Relaxed point defects in ZnCdSeS (Pmn21)

Each is one defect in a periodic cell, named by the atoms that it adds and removes. Nearby atoms may have rearranged, and its site needn't be the most stable one. Unless it was free, the lattice is the bulk crystal's, which may come from another functional.

One interstitial Cd atom (Cd25S24Se24Zn24, charge +2), relaxed in r2SCAN:
97
Lattice="12.2185 -7.0672 0 12.2185 7.0672 0 0 -7.0672 13.3332" pbc="T T T"
Zn 20.366 0.718 0.035
Cd 6.109 -2.913 0.086
Cd 10.178 -2.912 0.082
Cd 14.223 -2.942 0.064
Cd 14.287 4.123 0.065
Cd 18.226 -2.983 0.153
Cd 10.281 4.083 0.155
Se 12.219 -6.595 2.412
Se 4.078 0.468 2.414
Se 8.144 0.49 2.386
Se 12.22 0.466 2.417
Se 16.293 0.477 2.412
Se 20.356 0.487 2.445
S 14.242 -2.851 2.592
S 18.326 -2.856 2.641
S 6.111 -2.841 2.616
S 10.175 -2.84 2.612
S 10.179 4.221 2.644
S 14.265 4.217 2.594
Zn 2.044 -0.634 3.265
Zn 6.116 -0.62 3.271
Zn 10.175 -0.618 3.261
Zn 14.259 -0.635 3.263
Zn 18.315 -0.626 3.281
Zn 22.4 -0.611 3.282
Cd 4.077 -4.128 3.412
Cd 8.143 -4.114 3.429
Cd 12.209 -4.129 3.405
Cd 16.262 -4.143 3.397
Cd 20.364 -4.15 3.435
Cd 12.241 2.926 3.393
Se 10.201 -7.545 5.729
Se 14.242 -7.53 5.723
Se 6.117 -0.465 5.745
Se 10.186 -0.463 5.739
Se 14.273 -0.471 5.721
Se 18.313 -0.475 5.729
S 16.28 -4.213 5.928
S 12.231 2.855 5.925
S 4.084 -4.214 5.955
S 8.144 -4.236 5.977
S 12.204 -4.207 5.951
S 20.364 -4.225 5.969
Zn 8.151 -6.482 6.541
Zn 16.278 -6.436 6.538
Zn 12.246 0.633 6.536
Zn 12.216 -6.429 6.599
Zn 8.155 0.619 6.585
Zn 16.291 0.627 6.603
Cd 2.04 -2.915 6.708
Cd 6.114 -2.92 6.71
Cd 10.171 -2.916 6.709
Cd 14.251 -2.92 6.716
Cd 18.314 -2.93 6.716
Cd 22.414 -2.935 6.718
Se 8.143 -6.838 8.998
Se 16.192 -6.555 9.021
Se 12.315 0.514 9.021
Se 4.095 -6.592 9.072
Se 12.2 -6.588 9.069
Se 20.36 -6.596 9.096
S 10.203 -9.957 9.265
S 14.287 -9.908 9.254
S 18.302 -2.897 9.262
S 6.177 -2.83 9.314
S 10.108 -2.831 9.314
S 14.217 -2.831 9.262
Zn 18.16 -7.584 9.844
Zn 10.344 -0.517 9.838
Zn 14.208 -7.705 9.941
Cd 8.14 -4.48 9.889
Zn 6.054 -7.77 9.968
Zn 10.239 -7.757 9.962
Zn 14.298 -0.625 9.953
Cd 12.259 -11.184 10.059
Cd 4.082 -4.139 10.059
Cd 12.205 -4.137 10.064
Cd 16.243 -4.118 10.058
Cd 20.363 -4.109 10.076
Cd 8.145 -1.819 11.118
Se 2.053 -7.555 12.407
Se 14.247 -7.557 12.398
Se 6.108 -7.527 12.41
Se 10.194 -7.525 12.407
Se 18.335 -7.541 12.419
Se 22.398 -7.541 12.416
S 8.144 -4.15 12.524
S 8.143 -11.26 12.606
S 12.192 -11.293 12.589
S 16.257 -11.304 12.59
S 12.253 -4.241 12.595
S 16.317 -4.23 12.589
Zn 12.33 -13.468 13.323
Zn 8.152 -6.476 13.265
Zn 12.236 -6.457 13.307
Zn 4.073 -6.45 13.303
Zn 16.185 -6.403 13.324

Se in place of one Zn atom (Cd24S24Se25Zn23, charge +2), relaxed in r2SCAN:
96
Lattice="12.2185 -7.0672 0 12.2185 7.0672 0 0 -7.0672 13.3332" pbc="T T T"
Zn 4.187 0.675 0.007
Zn 20.25 0.676 0.008
Cd 6.101 -2.929 0.07
Cd 10.073 -2.868 0.113
Cd 14.363 -2.868 0.112
Cd 18.336 -2.929 0.07
Cd 10.166 4.031 0.097
Cd 14.272 4.03 0.098
Se 4.095 0.486 2.434
Se 8.143 0.471 2.417
Se 12.217 0.472 2.43
Se 16.291 0.472 2.417
Se 20.338 0.487 2.435
Se 12.217 -6.577 2.561
S 6.105 -2.841 2.601
S 10.166 -2.837 2.623
S 14.267 -2.837 2.623
S 18.329 -2.841 2.602
S 10.183 4.212 2.612
S 14.25 4.211 2.612
Zn 2.137 -0.674 3.319
Zn 22.296 -0.672 3.319
Zn 6.129 -0.632 3.306
Zn 10.173 -0.602 3.301
Zn 14.262 -0.602 3.3
Zn 18.305 -0.633 3.306
Cd 4.085 -4.143 3.409
Cd 8.122 -4.122 3.432
Cd 16.31 -4.123 3.431
Cd 20.349 -4.143 3.409
Cd 12.216 2.921 3.434
Cd 12.216 -4.013 3.474
Se 10.184 -7.536 5.752
Se 14.251 -7.536 5.753
Se 6.113 -0.473 5.755
Se 10.18 -0.478 5.755
Se 14.255 -0.478 5.755
Se 18.324 -0.473 5.755
S 4.076 -4.225 5.942
S 20.361 -4.225 5.941
S 8.144 -4.227 5.956
S 12.218 -4.226 5.975
S 16.292 -4.227 5.955
S 12.218 2.846 5.967
Zn 8.135 -6.446 6.617
Zn 12.217 -6.449 6.638
Zn 16.302 -6.446 6.616
Zn 8.146 0.623 6.604
Zn 12.218 0.615 6.583
Zn 16.29 0.623 6.603
Cd 2.049 -2.935 6.73
Cd 6.108 -2.931 6.729
Cd 10.169 -2.933 6.739
Cd 14.268 -2.933 6.738
Cd 18.328 -2.931 6.728
Cd 22.388 -2.935 6.729
Se 4.086 -6.592 9.075
Se 8.146 -6.604 9.076
Se 12.218 -6.61 9.088
Se 16.289 -6.603 9.075
Se 20.348 -6.592 9.075
Se 12.219 0.451 9.076
S 10.167 -9.912 9.282
S 14.267 -9.912 9.282
S 10.178 -2.856 9.283
S 14.257 -2.857 9.282
S 6.112 -2.842 9.268
S 18.322 -2.842 9.267
Zn 10.16 -0.63 9.845
Zn 14.276 -0.631 9.847
Cd 12.217 -11.204 9.915
Zn 6.12 -7.695 9.935
Zn 10.173 -7.686 9.939
Zn 14.263 -7.687 9.939
Zn 18.315 -7.695 9.935
Cd 4.091 -4.137 10.042
Cd 8.133 -4.147 10.044
Cd 12.217 -4.148 10.04
Cd 16.301 -4.147 10.044
Cd 20.343 -4.137 10.041
Se 2.176 -7.59 12.378
Se 22.262 -7.589 12.378
Se 6.121 -7.546 12.403
Se 10.196 -7.533 12.407
Se 14.24 -7.532 12.408
Se 18.317 -7.546 12.403
S 8.139 -11.288 12.589
S 12.218 -11.29 12.597
S 16.297 -11.288 12.59
S 8.127 -4.242 12.589
S 12.219 -4.226 12.589
S 16.309 -4.242 12.589
Se 12.218 -13.504 13.288
Zn 8.15 -6.451 13.299
Zn 16.288 -6.452 13.298
Zn 12.218 -6.436 13.31

Se in place of one Cd atom (Cd23S24Se25Zn24, charge +2), loosely relaxed in r2SCAN:
96
Lattice="12.2185 -7.0672 0 12.2185 7.0672 0 0 -7.0672 13.3332" pbc="T T T"
Cd 6.096 -2.93 0.037
Cd 18.343 -2.93 0.037
Cd 10.18 4.121 0.045
Cd 14.259 4.12 0.045
Se 12.22 -6.6 2.421
Se 4.093 0.438 2.392
Se 8.166 0.436 2.402
Se 16.268 0.433 2.403
Se 20.343 0.439 2.392
Se 12.216 0.484 2.39
S 6.126 -2.857 2.588
S 10.245 -2.872 2.629
S 14.187 -2.875 2.633
S 18.309 -2.856 2.587
S 10.189 4.229 2.588
S 14.247 4.228 2.588
Zn 2.112 -0.656 3.314
Zn 22.325 -0.654 3.314
Zn 6.129 -0.64 3.299
Zn 10.212 -0.553 3.322
Zn 14.219 -0.551 3.323
Zn 18.307 -0.639 3.299
Cd 8.081 -4.21 3.411
Cd 16.358 -4.213 3.413
Se 12.219 -4.069 3.398
Cd 8.148 2.921 3.369
Cd 12.217 2.945 3.401
Cd 16.288 2.919 3.369
Se 10.155 -7.566 5.746
Se 14.284 -7.567 5.746
Se 6.109 -0.482 5.747
Se 18.328 -0.481 5.747
S 12.221 -4.239 5.783
Se 10.187 -0.455 5.756
Se 14.25 -0.455 5.757
S 4.081 -4.239 5.907
S 8.147 -4.238 5.931
S 16.292 -4.238 5.932
S 20.357 -4.239 5.907
S 12.219 2.843 5.934
Zn 12.22 -6.582 6.574
Zn 8.13 -6.454 6.638
Zn 16.308 -6.454 6.638
Zn 8.125 0.626 6.626
Zn 12.218 0.642 6.641
Zn 16.312 0.626 6.626
Cd 2.053 -2.972 6.733
Cd 22.386 -2.972 6.733
Cd 6.094 -2.94 6.73
Cd 10.11 -2.886 6.728
Cd 14.33 -2.886 6.729
Cd 18.345 -2.939 6.73
Se 12.218 -6.588 9.028
Se 4.069 -6.603 9.079
Se 8.14 -6.605 9.083
Se 16.296 -6.605 9.083
Se 20.368 -6.604 9.078
Se 12.218 0.458 9.083
S 10.191 -2.861 9.242
S 14.245 -2.861 9.243
S 10.176 -9.921 9.268
S 14.26 -9.921 9.269
S 6.11 -2.851 9.264
S 18.325 -2.851 9.264
Zn 6.102 -7.697 9.94
Zn 10.177 -7.699 9.916
Zn 14.259 -7.699 9.916
Zn 18.334 -7.697 9.94
Zn 10.179 -0.636 9.929
Zn 14.258 -0.636 9.929
Cd 12.217 -11.211 10.025
Cd 8.141 -4.143 10.049
Cd 16.294 -4.144 10.05
Cd 4.08 -4.144 10.06
Cd 12.217 -4.148 10.063
Cd 20.355 -4.144 10.059
Se 2.034 -7.552 12.406
Se 22.404 -7.551 12.406
Se 6.107 -7.54 12.405
Se 10.185 -7.539 12.396
Se 14.252 -7.54 12.397
Se 18.33 -7.54 12.405
S 8.143 -11.297 12.615
S 12.218 -11.307 12.585
S 16.295 -11.296 12.615
S 8.15 -4.234 12.594
S 12.219 -4.232 12.591
S 16.289 -4.235 12.594
Zn 12.219 -13.523 13.213
Zn 12.219 -6.449 13.248
Cd 10.187 -10.006 13.291
Cd 14.25 -10.007 13.29
Zn 4.07 -6.458 13.256
Zn 8.143 -6.451 13.265
Zn 16.295 -6.451 13.266
Zn 20.367 -6.458 13.256

One Zn vacancy (Cd24S24Se24Zn23, charge -2), relaxed in r2SCAN:
95
Lattice="12.2185 -7.0672 0 12.2185 7.0672 0 0 -7.0672 13.3332" pbc="T T T"
Cd 10.271 -2.973 0.015
Cd 14.165 -2.973 0.014
Cd 6.109 -2.927 0.044
Cd 18.327 -2.928 0.044
Cd 10.187 4.266 0.003
Cd 14.25 4.266 0.003
Se 12.218 -6.611 2.291
Se 4.049 0.455 2.39
Se 8.141 0.47 2.409
Se 12.218 0.471 2.402
Se 16.295 0.47 2.409
Se 20.386 0.455 2.39
S 6.114 -2.843 2.598
S 10.197 -2.846 2.586
S 14.238 -2.846 2.586
S 18.321 -2.843 2.598
S 10.176 4.237 2.581
S 14.259 4.237 2.581
Zn 10.283 -7.652 3.255
Zn 14.152 -7.652 3.255
Cd 12.217 -4.242 3.332
Cd 8.168 -4.149 3.348
Cd 16.267 -4.149 3.348
Zn 6.081 -0.613 3.259
Zn 10.18 -0.639 3.263
Zn 14.255 -0.639 3.263
Zn 18.355 -0.614 3.259
Cd 12.217 2.952 3.343
Cd 4.059 -4.122 3.367
Cd 20.376 -4.122 3.367
Se 6.105 -0.469 5.736
Se 10.185 -0.461 5.734
Se 14.252 -0.461 5.734
Se 18.331 -0.469 5.736
Se 10.181 -7.538 5.752
Se 14.256 -7.538 5.752
S 4.07 -4.221 5.919
S 8.146 -4.221 5.911
S 12.219 -4.218 5.911
S 16.291 -4.221 5.911
S 20.367 -4.222 5.92
S 12.219 2.843 5.9
Zn 8.153 -6.44 6.61
Zn 12.218 -6.433 6.606
Zn 16.284 -6.44 6.61
Zn 8.146 0.625 6.61
Zn 12.218 0.637 6.646
Zn 16.291 0.625 6.61
Cd 2.026 -2.933 6.727
Cd 6.11 -2.935 6.719
Cd 10.19 -2.928 6.71
Cd 14.247 -2.928 6.71
Cd 18.327 -2.935 6.719
Cd 22.412 -2.933 6.727
Se 4.077 -6.591 9.064
Se 8.143 -6.586 9.076
Se 12.218 -6.587 9.08
Se 16.292 -6.586 9.076
Se 20.359 -6.592 9.065
Se 12.218 0.468 9.078
S 10.182 -2.833 9.248
S 14.252 -2.833 9.248
S 10.195 -9.917 9.261
S 14.239 -9.917 9.261
S 6.103 -2.844 9.262
S 18.331 -2.844 9.262
Zn 10.178 -7.697 9.944
Zn 14.257 -7.697 9.944
Zn 6.103 -7.687 9.952
Zn 18.332 -7.687 9.953
Zn 10.169 -0.62 10.04
Zn 14.266 -0.62 10.039
Cd 4.056 -4.135 10.079
Cd 8.156 -4.118 10.07
Cd 12.217 -4.12 10.074
Cd 16.278 -4.118 10.07
Cd 20.379 -4.135 10.079
Cd 12.217 -11.224 10.177
Se 1.955 -7.452 12.422
Se 6.122 -7.525 12.41
Se 10.185 -7.533 12.407
Se 14.251 -7.533 12.407
Se 18.314 -7.525 12.41
Se 22.482 -7.452 12.423
S 12.218 -11.388 12.646
S 8.145 -11.282 12.611
S 16.291 -11.282 12.611
S 8.163 -4.21 12.608
S 12.218 -4.194 12.609
S 16.274 -4.21 12.608
Zn 3.998 -6.484 13.213
Zn 20.438 -6.484 13.213
Zn 8.159 -6.434 13.266
Zn 12.218 -6.418 13.261
Zn 16.278 -6.434 13.266

One Cd vacancy (Cd23S24Se24Zn24, charge -2), relaxed in r2SCAN:
95
Lattice="12.2185 -7.0672 0 12.2185 7.0672 0 0 -7.0672 13.3332" pbc="T T T"
Zn 12.22 -6.414 0.067
Cd 6.127 -2.936 0.075
Cd 18.311 -2.936 0.075
Cd 10.187 4.154 0.064
Cd 14.252 4.154 0.064
Cd 10.226 -2.938 0.203
Cd 14.213 -2.939 0.203
Se 4.057 0.489 2.43
Se 8.144 0.475 2.427
Se 12.219 0.478 2.429
Se 16.293 0.475 2.427
Se 20.38 0.489 2.429
Se 12.219 -6.396 2.471
S 6.141 -2.851 2.616
S 18.296 -2.851 2.616
S 10.176 4.244 2.607
S 14.261 4.243 2.607
S 10.355 -2.907 2.678
S 14.082 -2.907 2.678
Zn 10.292 -7.626 3.227
Zn 14.145 -7.627 3.227
Zn 10.181 -0.724 3.248
Zn 14.256 -0.723 3.248
Zn 6.091 -0.617 3.264
Zn 18.347 -0.617 3.264
Cd 4.083 -4.124 3.388
Cd 8.284 -4.072 3.364
Cd 16.153 -4.072 3.364
Cd 20.354 -4.124 3.387
Cd 12.218 2.934 3.371
Se 10.199 -7.53 5.733
Se 14.239 -7.53 5.733
Se 6.106 -0.463 5.744
Se 10.18 -0.48 5.737
Se 14.259 -0.48 5.736
Se 18.332 -0.463 5.744
S 12.219 -4.23 5.778
S 4.073 -4.221 5.938
S 8.149 -4.215 5.93
S 16.289 -4.215 5.93
S 20.365 -4.22 5.937
S 12.219 2.845 5.924
Zn 8.167 -6.435 6.588
Zn 16.27 -6.435 6.588
Zn 12.219 -6.336 6.596
Zn 8.16 0.617 6.6
Zn 12.22 0.612 6.586
Zn 16.278 0.617 6.601
Cd 10.275 -2.989 6.661
Cd 14.163 -2.989 6.661
Cd 2.032 -2.906 6.706
Cd 6.124 -2.932 6.716
Cd 18.314 -2.932 6.716
Cd 22.407 -2.906 6.706
Se 4.081 -6.587 9.081
Se 8.146 -6.592 9.075
Se 12.219 -6.596 9.086
Se 16.291 -6.592 9.075
Se 20.356 -6.587 9.081
Se 12.218 0.47 9.069
S 10.182 -2.834 9.24
S 14.254 -2.834 9.24
S 10.186 -9.897 9.255
S 14.25 -9.898 9.255
S 6.103 -2.844 9.27
S 18.333 -2.843 9.27
Zn 6.114 -7.69 9.961
Zn 10.183 -7.68 9.974
Zn 14.254 -7.681 9.974
Zn 18.323 -7.69 9.961
Cd 12.218 -4.124 10.039
Zn 10.177 -0.624 9.954
Zn 14.259 -0.624 9.954
Cd 12.218 -11.201 10.065
Cd 4.055 -4.124 10.079
Cd 8.158 -4.125 10.056
Cd 16.278 -4.125 10.056
Cd 20.381 -4.124 10.079
Se 10.187 -7.553 12.433
Se 14.252 -7.553 12.433
Se 2.028 -7.521 12.415
Se 6.108 -7.53 12.425
Se 18.331 -7.53 12.425
Se 22.411 -7.52 12.415
S 8.178 -11.275 12.618
S 12.219 -11.287 12.581
S 16.26 -11.275 12.619
S 8.143 -4.22 12.605
S 12.219 -4.214 12.592
S 16.296 -4.221 12.605
Zn 4.062 -6.431 13.312
Zn 8.157 -6.445 13.301
Zn 12.22 -6.431 13.307
Zn 16.281 -6.445 13.301
Zn 20.376 -6.431 13.312
